Relaxed crystal structures

NiMo2O7 (P63/mmc), relaxed in r2SCAN+U:
{"group": "P6_3/mmc", "cell": {"a": 5.691, "c": 14.525}, "sites": [["Ni", "2a", 0, 0, 0], ["Mo", "4f", "1/3", "2/3", 0.1206], ["O", "12k", 0.1676, 0.3352, 0.0809], ["O", "2c", "1/3", "2/3", 0.25]]}

NiMo2O7 (R-3), relaxed in r2SCAN+U:
{"group": "R-3", "cell": {"a": 5.349, "c": 21.769}, "sites": [["Ni", "3a", 0, 0, 0], ["Mo", "6c", 0, 0, 0.4137], ["O", "3b", 0, 0, 0.5], ["O", "18f", 0.0601, 0.3353, 0.0541]]}

NiWMoO7 (R3), relaxed in r2SCAN+U:
{"group": "R3", "cell": {"a": 5.372, "c": 21.814}, "sites": [["Ni", "3a", 0, 0, 0], ["Mo", "3a", 0, 0, 0.4137], ["W", "3a", 0, 0, 0.5863], ["O", "3a", 0, 0, 0.5005], ["O", "9b", 0.0627, 0.3358, 0.0545], ["O", "9b", 0.9397, 0.666, 0.9464]]}

NiVReO7 (R3), relaxed in r2SCAN+U:
{"group": "R3", "cell": {"a": 5.312, "c": 21.314}, "sites": [["Ni", "3a", 0, 0, 0], ["Re", "3a", 0, 0, 0.4241], ["V", "3a", 0, 0, 0.5977], ["O", "3a", 0, 0, 0.5065], ["O", "9b", 0.0622, 0.3353, 0.0646], ["O", "9b", 0.9367, 0.6533, 0.9547]]}

NiMo2O7 (R-3), relaxed in r2SCAN:
{"group": "R-3", "cell": {"a": 5.323, "c": 21.72}, "sites": [["Ni", "3a", 0, 0, 0], ["Mo", "6c", 0, 0, 0.4135], ["O", "3b", 0, 0, 0.5], ["O", "18f", 0.0595, 0.3332, 0.0537]]}
